Relaxed structures from a DFT study of these cases:
- (ethylcyclopentadienyl)(pyrrolyl)ruthenium adsorbed on amorphous MoO3 with 4.1 OH per nm² (a model of molybdenum's native oxide)
- the reaction Ru(EtCp)(NC4H4) → RuC11H13N(H)* (in which the surface's O-H bond parts, with what it took from the surface in brackets; Ru(EtCp)(NC4H4) = (ethylcyclopentadienyl)(pyrrolyl)ruthenium) on amorphous MoO3 with 4.1 OH per nm² (a model of molybdenum's native oxide)
- the reaction O-H* + Ru(EtCp)(NC4H4) → O-Ru(EtCp)* + pyrrole (Ru(EtCp)(NC4H4) = (ethylcyclopentadienyl)(pyrrolyl)ruthenium) on amorphous MoO3 with 4.1 OH per nm² (a model of molybdenum's native oxide)
- the reaction O-H* + Ru(EtCp)(NC4H4) → O-Ru(NC4H4)* + EtCpH (Ru(EtCp)(NC4H4) = (ethylcyclopentadienyl)(pyrrolyl)ruthenium) on amorphous MoO3 with 4.1 OH per nm² (a model of molybdenum's native oxide)
- the reaction Ru(EtCp)(NC4H4) → C11H12NRu* + H* (by C-H scission; Ru(EtCp)(NC4H4) = (ethylcyclopentadienyl)(pyrrolyl)ruthenium) on amorphous MoO3 with 4.1 OH per nm² (a model of molybdenum's native oxide)

They can include metastable forms and reference structures, such as a clean host or a free molecule. Learned potentials proposed many of the starting structures, and made any amorphous part.

A slab (C11H19Mo24NO75Ru), relaxed in r2SCAN+rVV10 with the first 43 atoms held:
131
Lattice="13 0 0 -6.5 11.2583 0 0 0 35" pbc="T T F"
O -2.15 4.494 6
O -0.95 9.185 7.228
O 8.567 1.091 7.396
Mo -2.117 4.834 7.626
O -1.539 6.527 7.747
O 6.435 5.624 7.984
O 9.152 5.327 8.115
O -0.499 4.086 8.322
O 10.257 3.019 8.43
O 5.812 8.746 8.506
O 2.169 2.164 8.592
O 3.189 4.625 8.637
Mo -1.074 8.255 8.609
O 0.763 7.199 8.722
Mo 8.962 1.84 8.828
O 2.924 8.847 8.979
O 7.749 3.328 9.081
Mo 7.602 5.463 9.164
O -2.623 8.65 9.317
O 4.824 2.537 9.488
Mo 2.947 3.269 9.6
O 0.022 9.267 9.84
O 9.829 0.616 9.915
O -0.38 1.605 9.936
O 7.693 7.056 9.885
Mo 1.635 8.255 9.87
Mo -0.29 3.282 9.985
O -5.095 9.765 10.029
O 7.378 1.193 10.089
Mo 6.277 8.704 10.109
O -2.503 11.09 10.23
Mo 6.331 2.698 10.397
O 1.331 3.843 10.587
O 6.424 4.612 10.554
O -1.199 6.78 10.633
O 5.244 7.024 10.683
O 5.21 9.742 10.908
Mo -3.538 9.984 10.949
O 9.081 5.018 10.977
O -1.529 3.874 11.064
O 2.178 7.141 11.236
O 3.85 4.557 11.278
O 2.118 9.838 11.312
O 3.039 2.049 11.444
Mo 9.027 0.252 11.62
O 9.088 2.439 11.67
Mo 4.906 5.764 11.897
O -2.712 8.589 11.983
O 5.966 2.435 12.054
Mo 9.669 4.029 12.265
Mo -1.515 7.223 12.257
O 7.134 8.319 12.391
O -4.085 10.901 12.35
O 10.321 0.193 12.671
O 7.54 0.521 12.843
O 0.143 7.728 12.784
O -2.144 5.733 12.93
O 0.85 2.034 13.015
Mo 2.756 1.695 13.123
O 6.104 5.159 13.104
O 3.901 6.69 13.079
Mo 1.956 7.068 13.216
O 11.081 3.035 13.49
O 4.546 0.719 13.609
O 8.563 4.355 13.56
O 1.48 5.582 13.841
O 3.33 3.085 13.87
Mo 6.276 1.16 13.979
Mo 7.09 8.391 14.126
Mo -0.536 2.226 14.234
O -1.929 8.005 14.48
O 2.181 8.197 14.491
O 6.534 2.83 14.633
O 5.664 9.245 14.713
O 7.243 6.725 14.838
O -4.505 9.182 14.809
O 11.942 0.698 14.926
O 2.126 0.782 14.91
Mo 6.816 4.721 14.934
H -2.263 10.772 14.933
H 2.824 9.466 15.062
O 6.572 0.209 15.329
O 3.301 10.289 15.408
O -0.026 3.214 15.522
H -1.157 4.514 15.766
O 5.425 4.97 15.831
O -1.972 5.058 15.841
O -2.475 10.425 15.826
H 8.608 6.82 15.862
O 8.093 4.609 16.133
Mo -2.476 8.419 16.058
Mo 4.862 10.43 16.311
Mo -4.399 11.1 16.43
O -3.643 6.928 16.498
O -6.122 10.697 16.669
O -1.194 8.135 17.088
Mo 9.921 4.836 17.321
O 4.879 9.069 17.295
H 10.606 1.422 17.403
O -3.801 9.394 17.433
O 10.897 0.488 17.506
H 7.107 7.018 17.517
O 2.446 0.963 17.626
O 9.934 3.144 17.574
H -4.44 8.851 17.919
C 7.143 6.413 18.407
O -2.153 5.437 18.601
N 8.151 5.471 18.609
H 6.388 9.464 19.299
C 6.176 6.309 19.43
H 5.28 6.904 19.505
H -2.575 8.585 19.612
H -4.347 10.554 19.577
C 7.832 4.779 19.774
H 6.247 11.16 19.765
H 8.446 3.958 20.107
C 6.59 10.18 20.098
C 6.608 5.271 20.299
Ru 8.166 6.827 20.298
C -3.181 8.26 20.446
C -4.924 10.212 20.437
C -4.363 8.911 20.918
H 5.988 9.885 20.961
H -2.111 6.422 21.134
H 6.106 4.909 21.181
H -4.748 10.955 21.223
C -2.922 7.121 21.267
C 8.149 8.14 22.021
C -3.95 7.054 22.252
H 7.263 8.36 22.598
H 8.95 6.3 23.018

A slab (C11H19Mo24NO75Ru), relaxed in r2SCAN+rVV10 with the first 43 atoms held:
131
Lattice="13 0 0 -6.5 11.2583 0 0 0 35" pbc="T T F"
O -2.15 4.494 6
O -0.95 9.185 7.228
O 8.567 1.091 7.396
Mo -2.117 4.834 7.626
O -1.539 6.527 7.747
O 6.435 5.624 7.984
O 9.152 5.327 8.115
O -0.499 4.086 8.322
O 10.257 3.019 8.43
O 5.812 8.746 8.506
O 2.169 2.164 8.592
O 3.189 4.625 8.637
Mo -1.074 8.255 8.609
O 0.763 7.199 8.722
Mo 8.962 1.84 8.828
O 2.924 8.847 8.979
O 7.749 3.328 9.081
Mo 7.602 5.463 9.164
O -2.623 8.65 9.317
O 4.824 2.537 9.488
Mo 2.947 3.269 9.6
O 0.022 9.267 9.84
O 9.829 0.616 9.915
O -0.38 1.605 9.936
O 7.693 7.056 9.885
Mo 1.635 8.255 9.87
Mo -0.29 3.282 9.985
O -5.095 9.765 10.029
O 7.378 1.193 10.089
Mo 6.277 8.704 10.109
O -2.503 11.09 10.23
Mo 6.331 2.698 10.397
O 1.331 3.843 10.587
O 6.424 4.612 10.554
O -1.199 6.78 10.633
O 5.244 7.024 10.683
O 5.21 9.742 10.908
Mo -3.538 9.984 10.949
O 9.081 5.018 10.977
O -1.529 3.874 11.064
O 2.178 7.141 11.236
O 3.85 4.557 11.278
O 2.118 9.838 11.312
O 3.046 2.054 11.449
Mo 9.024 0.25 11.622
O 9.076 2.453 11.7
Mo 4.909 5.761 11.888
O -2.718 8.585 11.975
O 5.968 2.438 12.053
Mo 9.678 4.039 12.274
Mo -1.508 7.234 12.257
O -4.085 10.898 12.35
O 7.117 8.276 12.383
O 10.324 0.199 12.666
O 7.542 0.508 12.843
O 0.155 7.752 12.765
O -2.129 5.744 12.936
O 0.842 2 12.991
Mo 2.757 1.693 13.127
O 6.129 5.144 13.093
O 3.903 6.661 13.086
Mo 1.947 7.064 13.207
O 11.096 3.073 13.491
O 4.546 0.749 13.616
O 8.618 4.396 13.616
O 1.45 5.574 13.812
O 3.284 3.101 13.883
Mo 6.289 1.159 13.986
Mo 7.069 8.376 14.118
Mo -0.525 2.231 14.221
O -1.894 8.019 14.45
O 2.185 8.177 14.49
O 6.605 2.821 14.62
O 5.655 9.255 14.687
O -4.507 9.147 14.774
O 11.961 0.707 14.916
O 2.139 0.763 14.898
Mo 6.769 4.741 14.892
O 7.17 6.718 14.881
H -2.246 10.738 14.93
H 2.831 9.477 15.067
O 6.562 0.198 15.335
O 3.3 10.298 15.407
O 0.072 3.213 15.476
O 5.343 4.874 15.742
H -0.844 4.696 15.787
O -2.472 10.387 15.816
H 8.519 6.864 15.945
H 2.544 4.43 15.955
O -1.587 5.308 15.985
Mo -2.463 8.375 16.036
O 8.054 4.606 16.238
Mo 4.871 10.428 16.308
H 3.737 6.807 16.439
O -3.614 6.858 16.41
Mo -4.38 11.08 16.42
O 10.254 2.905 16.632
C 2.287 5.124 16.739
O -6.102 10.682 16.65
Mo 9.898 4.58 16.801
C 2.915 6.383 16.993
O -1.173 8.11 17.059
H 10.7 1.443 17.161
O 4.876 9.081 17.307
O -3.817 9.341 17.393
O 10.937 0.515 17.458
O 2.482 0.947 17.608
C 1.271 4.942 17.726
H 0.634 4.076 17.823
H -4.509 8.823 17.815
H 4.879 2.752 17.953
C 2.287 6.971 18.132
O 9.947 4.89 18.453
H 6.169 5.096 18.467
C 1.262 6.082 18.591
H 2.554 7.919 18.572
Ru 3.217 5.072 18.688
C 4.696 3.431 18.771
C 5.365 4.659 19.039
H -0.55 6.812 19.359
C 0.333 6.287 19.742
C 3.712 3.286 19.789
H 3.022 2.47 19.936
H -0.02 5.31 20.084
C 4.752 5.197 20.204
H 1.243 8.066 20.598
N 3.744 4.363 20.659
H 5.001 6.1 20.739
C 0.937 7.064 20.905
H 1.812 6.544 21.3
H 0.21 7.175 21.709

A slab (H6Mo24O75), relaxed in r2SCAN+rVV10 with the first 43 atoms held:
105
Lattice="13 0 0 -6.5 11.2583 0 0 0 35" pbc="T T F"
O -2.151 4.494 6
O -0.95 9.185 7.228
O 8.567 1.091 7.396
Mo -2.117 4.834 7.626
O -1.539 6.527 7.747
O 6.435 5.624 7.984
O 9.152 5.327 8.115
O -0.499 4.087 8.322
O 10.257 3.019 8.429
O 5.813 8.746 8.506
O 2.169 2.164 8.592
O 3.189 4.625 8.637
Mo -1.074 8.255 8.609
O 0.763 7.199 8.722
Mo 8.963 1.84 8.828
O 2.924 8.847 8.979
O 7.749 3.328 9.081
Mo 7.602 5.463 9.164
O -2.623 8.65 9.317
O 4.824 2.537 9.488
Mo 2.947 3.269 9.6
O 0.022 9.267 9.84
O 9.829 0.616 9.915
O -0.38 1.605 9.936
O 7.693 7.056 9.885
Mo 1.635 8.255 9.87
Mo -0.291 3.282 9.985
O -5.095 9.765 10.029
O 7.378 1.193 10.089
Mo 6.277 8.704 10.109
O -2.503 11.09 10.23
Mo 6.331 2.698 10.397
O 1.331 3.843 10.587
O 6.424 4.612 10.554
O -1.199 6.78 10.633
O 5.244 7.024 10.683
O 5.21 9.742 10.908
Mo -3.538 9.984 10.949
O 9.081 5.018 10.977
O -1.529 3.874 11.064
O 2.178 7.141 11.236
O 3.85 4.557 11.278
O 2.118 9.838 11.312
O 3.039 2.05 11.445
Mo 9.024 0.252 11.622
O 9.068 2.451 11.714
Mo 4.909 5.757 11.886
O -2.705 8.596 11.979
O 5.971 2.441 12.054
Mo 9.665 4.043 12.286
Mo -1.507 7.232 12.257
O 7.149 8.279 12.403
O -4.085 10.897 12.352
O 10.326 0.198 12.661
O 7.537 0.503 12.846
O 0.16 7.736 12.773
O -2.136 5.745 12.93
O 0.855 2.056 13.013
Mo 2.751 1.697 13.128
O 6.107 5.086 13.091
O 3.919 6.668 13.074
Mo 1.951 7.058 13.214
O 11.1 3.119 13.487
O 4.567 0.726 13.588
O 8.61 4.413 13.626
O 1.48 5.568 13.833
O 3.339 3.083 13.873
Mo 6.285 1.164 13.98
Mo 7.045 8.375 14.137
Mo -0.522 2.295 14.238
O -1.891 7.969 14.438
O 2.198 8.17 14.492
O 6.588 2.845 14.618
O 5.645 9.303 14.631
O 7.005 6.714 14.848
H -2.262 10.702 14.844
O 2.151 0.76 14.892
O 11.947 0.769 14.901
Mo 6.705 4.745 14.913
O -4.528 9.101 14.885
H 2.83 9.517 15.031
O 6.569 0.226 15.339
O 3.288 10.357 15.327
O 0.053 3.273 15.506
O -2.475 10.359 15.737
H -0.849 4.731 15.839
O 5.277 4.861 15.755
O -1.6 5.342 16.021
Mo -2.474 8.368 16.008
O 7.965 4.649 16.234
Mo 4.838 10.468 16.275
O -3.609 6.817 16.417
Mo -4.407 11.012 16.378
O 10.161 2.921 16.472
H 8.479 7.045 16.64
O -6.15 10.707 16.595
Mo 9.858 4.588 16.753
O -1.184 8.192 17.047
H 10.635 1.455 17.107
O 4.816 9.11 17.245
O 10.882 0.546 17.432
O -3.863 9.269 17.389
O 2.508 0.784 17.628
H -3.507 9.424 18.272
O 9.895 4.776 18.418

A slab (C7H14Mo24O75Ru), relaxed in r2SCAN+rVV10 with the first 43 atoms held:
121
Lattice="13 0 0 -6.5 11.2583 0 0 0 35" pbc="T T F"
O -2.151 4.494 6
O -0.95 9.185 7.228
O 8.567 1.091 7.396
Mo -2.117 4.834 7.626
O -1.539 6.527 7.747
O 6.435 5.624 7.984
O 9.152 5.327 8.115
O -0.499 4.087 8.322
O 10.257 3.019 8.429
O 5.813 8.746 8.506
O 2.169 2.164 8.592
O 3.189 4.625 8.637
Mo -1.074 8.255 8.609
O 0.763 7.199 8.722
Mo 8.963 1.84 8.828
O 2.924 8.847 8.979
O 7.749 3.328 9.081
Mo 7.602 5.463 9.164
O -2.623 8.65 9.317
O 4.824 2.537 9.488
Mo 2.947 3.269 9.6
O 0.022 9.267 9.84
O 9.829 0.616 9.915
O -0.38 1.605 9.936
O 7.693 7.056 9.885
Mo 1.635 8.255 9.87
Mo -0.291 3.282 9.985
O -5.095 9.765 10.029
O 7.378 1.193 10.089
Mo 6.277 8.704 10.109
O -2.503 11.09 10.23
Mo 6.331 2.698 10.397
O 1.331 3.843 10.587
O 6.424 4.612 10.554
O -1.199 6.78 10.633
O 5.244 7.024 10.683
O 5.21 9.742 10.908
Mo -3.538 9.984 10.949
O 9.081 5.018 10.977
O -1.529 3.874 11.064
O 2.178 7.141 11.236
O 3.85 4.557 11.278
O 2.118 9.838 11.312
O 3.029 2.064 11.449
Mo 9.024 0.248 11.617
O 9.102 2.451 11.696
Mo 4.909 5.761 11.886
O -2.712 8.586 11.98
O 5.978 2.444 12.056
Mo 9.689 4.04 12.271
Mo -1.504 7.228 12.258
O 7.141 8.3 12.334
O -4.086 10.926 12.334
O 10.321 0.181 12.656
O 0.163 7.726 12.757
O 7.554 0.525 12.852
O -2.124 5.733 12.942
Mo 2.812 1.746 13.15
O 6.136 5.148 13.089
O 3.906 6.655 13.082
O 0.945 2.265 13.175
Mo 1.949 7.032 13.219
O 4.588 0.702 13.594
O 11.108 3.033 13.55
O 8.623 4.374 13.61
O 1.458 5.541 13.835
O 3.507 3.105 13.851
Mo 6.304 1.172 13.991
Mo 7.115 8.38 14.069
Mo -0.529 2.185 14.301
O -1.837 8.022 14.421
O 2.166 8.141 14.499
O 12.087 0.529 14.577
O 6.567 2.85 14.638
O 5.65 9.133 14.675
O -4.479 9.19 14.721
O 7.295 6.712 14.793
O 2.211 0.801 14.876
Mo 6.773 4.752 14.891
H -2.201 10.758 14.865
H 2.814 9.541 15.09
O 6.592 0.228 15.347
O 3.257 10.371 15.397
O 5.369 4.995 15.748
H 8.549 6.916 15.744
O -2.408 10.401 15.759
O -0.288 2.835 15.908
Mo -2.4 8.415 15.998
H -0.958 4.699 16.094
O 8.039 4.626 16.244
O -1.611 5.414 16.195
Mo 4.898 10.395 16.227
O -3.633 6.942 16.312
Mo -4.32 11.071 16.373
O -6.018 10.648 16.574
Mo 9.761 4.901 17.022
O -1.131 8.143 17.043
O 11.262 0.611 17.163
O 10.322 3.253 17.198
O 4.832 9.131 17.343
O -3.751 9.347 17.365
O 2.549 0.91 17.593
H -4.462 8.797 17.712
Ru -1.06 2.342 17.931
H 1.679 3.115 18.456
O 9.645 5.44 18.62
C 0.752 2.924 18.975
H -0.263 4.928 18.987
C -0.286 3.875 19.227
H 9.418 0.953 19.341
H 0.893 0.739 19.361
C 0.333 1.657 19.453
C -1.367 3.164 19.846
C -1.002 1.778 19.981
H 10.678 3.595 20.108
H 4.993 10.992 20.093
C 9.678 0.86 20.397
C 11.181 0.671 20.563
H 9.14 0.005 20.805
H 9.325 1.752 20.916
H 11.433 0.581 21.627

A slab (C7H14Mo24O75Ru), relaxed in r2SCAN+rVV10 with the first 43 atoms held:
121
Lattice="13 0 0 -6.5 11.2583 0 0 0 35" pbc="T T F"
O -2.151 4.494 6
O -0.95 9.185 7.228
O 8.567 1.091 7.396
Mo -2.117 4.834 7.626
O -1.539 6.527 7.747
O 6.435 5.624 7.984
O 9.152 5.327 8.115
O -0.499 4.087 8.322
O 10.257 3.019 8.429
O 5.813 8.746 8.506
O 2.169 2.164 8.592
O 3.189 4.625 8.637
Mo -1.074 8.255 8.609
O 0.763 7.199 8.722
Mo 8.963 1.84 8.828
O 2.924 8.847 8.979
O 7.749 3.328 9.081
Mo 7.602 5.463 9.164
O -2.623 8.65 9.317
O 4.824 2.537 9.488
Mo 2.947 3.269 9.6
O 0.022 9.267 9.84
O 9.829 0.616 9.915
O -0.38 1.605 9.936
O 7.693 7.056 9.885
Mo 1.635 8.255 9.87
Mo -0.291 3.282 9.985
O -5.095 9.765 10.029
O 7.378 1.193 10.089
Mo 6.277 8.704 10.109
O -2.503 11.09 10.23
Mo 6.331 2.698 10.397
O 1.331 3.843 10.587
O 6.424 4.612 10.554
O -1.199 6.78 10.633
O 5.244 7.024 10.683
O 5.21 9.742 10.908
Mo -3.538 9.984 10.949
O 9.081 5.018 10.977
O -1.529 3.874 11.064
O 2.178 7.141 11.236
O 3.85 4.557 11.278
O 2.118 9.838 11.312
O 3.051 2.061 11.453
Mo 9.032 0.246 11.621
O 9.121 2.453 11.701
Mo 4.905 5.763 11.892
O -2.714 8.583 11.982
O 5.98 2.433 12.054
Mo 9.693 4.047 12.268
Mo -1.502 7.229 12.257
O -4.083 10.92 12.337
O 7.134 8.313 12.366
O 10.338 0.176 12.649
O 0.159 7.74 12.753
O 7.582 0.535 12.861
O -2.11 5.726 12.942
Mo 2.859 1.736 13.15
O 0.95 2.232 13.131
O 6.125 5.159 13.078
O 3.896 6.663 13.094
Mo 1.958 7.05 13.22
O 4.575 0.722 13.618
O 11.139 3.016 13.551
O 8.634 4.376 13.614
O 3.477 3.129 13.854
O 1.443 5.573 13.854
Mo 6.326 1.167 14.012
Mo 7.115 8.381 14.099
Mo -0.492 2.168 14.261
O -1.851 8.02 14.436
O 2.161 8.183 14.485
O 12.119 0.519 14.558
O 6.598 2.809 14.653
O 5.651 9.134 14.732
O -4.481 9.201 14.747
O 7.311 6.722 14.824
O 2.192 0.809 14.888
Mo 6.78 4.772 14.897
H -2.192 10.767 14.894
H 2.801 9.558 15.063
O 6.591 0.18 15.345
O 3.263 10.383 15.373
O 5.397 4.963 15.793
H 8.565 6.899 15.795
O -2.419 10.404 15.781
O -0.199 2.847 15.876
H -0.955 4.688 15.941
Mo -2.406 8.41 16.015
O -1.626 5.373 16.1
Mo 4.885 10.418 16.221
O 8.115 4.586 16.287
O -3.614 6.928 16.358
Mo -4.329 11.073 16.376
O -6.031 10.655 16.595
Mo 9.795 4.828 16.996
O 11.257 0.668 17.115
O 10.34 3.149 17.147
O -1.131 8.13 17.053
O 4.774 9.196 17.375
O -3.762 9.35 17.381
O 2.529 0.918 17.6
H -4.475 8.795 17.714
Ru -0.897 2.389 17.801
H 1.748 3.2 18.482
O 9.732 5.368 18.601
C 0.792 3.008 18.944
H -0.251 5.004 18.899
C -0.263 3.953 19.148
H 9.442 1.112 19.189
H 0.896 0.812 19.379
C 0.342 1.737 19.434
C -1.349 3.241 19.758
C -0.992 1.877 19.943
H 10.674 3.666 19.938
H 4.969 11.099 19.998
C 9.66 0.991 20.251
C 11.152 0.774 20.471
H 9.097 0.134 20.617
H 9.298 1.875 20.779
H 11.365 0.665 21.541

A slab (H6Mo24O75), relaxed in r2SCAN+rVV10 with the first 43 atoms held:
105
Lattice="13 0 0 -6.5 11.2583 0 0 0 35" pbc="T T F"
O -2.15 4.494 6
O -0.95 9.185 7.228
O 8.567 1.091 7.396
Mo -2.117 4.834 7.626
O -1.539 6.527 7.747
O 6.435 5.624 7.984
O 9.152 5.327 8.115
O -0.499 4.086 8.322
O 10.257 3.019 8.43
O 5.812 8.746 8.506
O 2.169 2.164 8.592
O 3.189 4.625 8.637
Mo -1.074 8.255 8.609
O 0.763 7.199 8.722
Mo 8.962 1.84 8.828
O 2.924 8.847 8.979
O 7.749 3.328 9.081
Mo 7.602 5.463 9.164
O -2.623 8.65 9.317
O 4.824 2.537 9.488
Mo 2.947 3.269 9.6
O 0.022 9.267 9.84
O 9.829 0.616 9.915
O -0.38 1.605 9.936
O 7.693 7.056 9.885
Mo 1.635 8.255 9.87
Mo -0.29 3.282 9.985
O -5.095 9.765 10.029
O 7.378 1.193 10.089
Mo 6.277 8.704 10.109
O -2.503 11.09 10.23
Mo 6.331 2.698 10.397
O 1.331 3.843 10.587
O 6.424 4.612 10.554
O -1.199 6.78 10.633
O 5.244 7.024 10.683
O 5.21 9.742 10.908
Mo -3.538 9.984 10.949
O 9.081 5.018 10.977
O -1.529 3.874 11.064
O 2.178 7.141 11.236
O 3.85 4.557 11.278
O 2.118 9.838 11.312
O 3.028 2.049 11.45
Mo 9.022 0.252 11.622
O 9.066 2.451 11.705
Mo 4.905 5.764 11.887
O -2.71 8.589 11.974
O 5.967 2.444 12.054
Mo 9.674 4.038 12.279
Mo -1.504 7.236 12.257
O 7.154 8.267 12.339
O -4.087 10.896 12.351
O 10.314 0.199 12.675
O 7.528 0.509 12.84
O 0.165 7.753 12.76
O -2.128 5.749 12.936
O 0.837 2.009 13.037
Mo 2.739 1.689 13.131
O 6.129 5.136 13.085
O 3.917 6.681 13.074
Mo 1.957 7.101 13.215
O 11.112 3.077 13.47
O 4.562 0.728 13.603
O 8.625 4.403 13.624
O 3.313 3.08 13.878
O 1.49 5.631 13.882
Mo 6.28 1.172 13.979
Mo 7.09 8.388 14.072
Mo -0.538 2.248 14.267
O -1.867 8.005 14.433
O 2.216 8.255 14.459
O 6.552 2.862 14.617
O 5.687 9.311 14.593
O -4.479 9.126 14.746
O 7.131 6.736 14.843
O 2.169 0.742 14.905
Mo 6.715 4.752 14.908
H -2.229 10.704 14.92
O 11.973 0.713 14.967
H 2.823 9.538 15.068
O 6.578 0.241 15.34
O 3.312 10.344 15.429
O 0.073 3.246 15.496
O 5.286 4.944 15.737
H -0.785 4.753 15.839
O -2.443 10.355 15.809
H 8.499 6.869 15.935
O -1.532 5.361 16.024
Mo -2.443 8.344 16.021
O 7.959 4.659 16.218
O 10.146 2.961 16.263
Mo 4.907 10.39 16.278
O -3.618 6.822 16.363
Mo -4.351 11.044 16.417
O -6.073 10.632 16.648
Mo 9.9 4.581 16.691
O -1.157 8.088 17.044
O 4.937 8.951 17.131
O -3.795 9.292 17.374
O 11.045 0.38 17.591
O 2.497 0.889 17.622
H -4.484 8.771 17.801
O 9.953 4.629 18.372
H 11.287 0.296 18.52

A slab (C4H9Mo24NO75Ru), relaxed in r2SCAN+rVV10 with the first 43 atoms held:
114
Lattice="13 0 0 -6.5 11.2583 0 0 0 35" pbc="T T F"
O -2.15 4.494 6
O -0.95 9.185 7.228
O 8.567 1.091 7.396
Mo -2.117 4.834 7.626
O -1.539 6.527 7.747
O 6.435 5.624 7.984
O 9.152 5.327 8.115
O -0.499 4.086 8.322
O 10.257 3.019 8.43
O 5.812 8.746 8.506
O 2.169 2.164 8.592
O 3.189 4.625 8.637
Mo -1.074 8.255 8.609
O 0.763 7.199 8.722
Mo 8.962 1.84 8.828
O 2.924 8.847 8.979
O 7.749 3.328 9.081
Mo 7.602 5.463 9.164
O -2.623 8.65 9.317
O 4.824 2.537 9.488
Mo 2.947 3.269 9.6
O 0.022 9.267 9.84
O 9.829 0.616 9.915
O -0.38 1.605 9.936
O 7.693 7.056 9.885
Mo 1.635 8.255 9.87
Mo -0.29 3.282 9.985
O -5.095 9.765 10.029
O 7.378 1.193 10.089
Mo 6.277 8.704 10.109
O -2.503 11.09 10.23
Mo 6.331 2.698 10.397
O 1.331 3.843 10.587
O 6.424 4.612 10.554
O -1.199 6.78 10.633
O 5.244 7.024 10.683
O 5.21 9.742 10.908
Mo -3.538 9.984 10.949
O 9.081 5.018 10.977
O -1.529 3.874 11.064
O 2.178 7.141 11.236
O 3.85 4.557 11.278
O 2.118 9.838 11.312
O 3.027 2.064 11.45
Mo 9.025 0.248 11.617
O 9.102 2.45 11.695
Mo 4.91 5.76 11.886
O -2.713 8.584 11.978
O 5.978 2.445 12.057
Mo 9.69 4.039 12.27
Mo -1.506 7.226 12.258
O 7.134 8.294 12.335
O -4.086 10.927 12.334
O 10.321 0.181 12.655
O 0.161 7.724 12.758
O 7.552 0.523 12.851
O -2.124 5.729 12.939
O 6.137 5.145 13.09
O 3.909 6.655 13.081
Mo 2.811 1.746 13.15
O 0.946 2.27 13.181
Mo 1.95 7.036 13.219
O 11.107 3.033 13.549
O 4.589 0.7 13.589
O 8.622 4.373 13.607
O 1.464 5.547 13.842
O 3.512 3.103 13.851
Mo 6.304 1.17 13.99
Mo 7.109 8.375 14.07
Mo -0.532 2.187 14.302
O -1.844 8.014 14.417
O 2.171 8.151 14.492
O 12.086 0.53 14.571
O 6.571 2.851 14.636
O 5.644 9.132 14.676
O -4.488 9.189 14.716
O 7.292 6.708 14.795
O 2.214 0.799 14.876
Mo 6.778 4.747 14.889
H -2.206 10.748 14.858
H 2.811 9.556 15.092
O 6.592 0.23 15.347
O 3.257 10.386 15.393
O 5.374 4.989 15.745
H 8.546 6.914 15.756
O -2.412 10.394 15.752
O -0.295 2.82 15.916
Mo -2.399 8.406 15.999
O 8.045 4.621 16.236
H -0.906 4.768 16.195
O -1.619 5.429 16.199
Mo 4.899 10.397 16.223
O -3.635 6.936 16.321
Mo -4.319 11.066 16.371
O -6.019 10.645 16.566
Mo 9.767 4.893 17.029
O -1.12 8.152 17.032
O 11.272 0.614 17.17
O 10.326 3.245 17.202
O 4.823 9.129 17.33
O -3.75 9.344 17.361
O 2.544 0.904 17.594
H -4.454 8.794 17.722
Ru -1.053 2.315 17.925
H 1.646 3.127 18.369
O 9.624 5.423 18.624
C 0.738 2.904 18.907
N -0.225 3.886 19.114
H 0.914 0.742 19.423
C 0.351 1.659 19.465
C -1.255 3.239 19.786
C -0.954 1.86 20.015
H -2.151 3.78 20.051
H 11.423 1.134 20.512
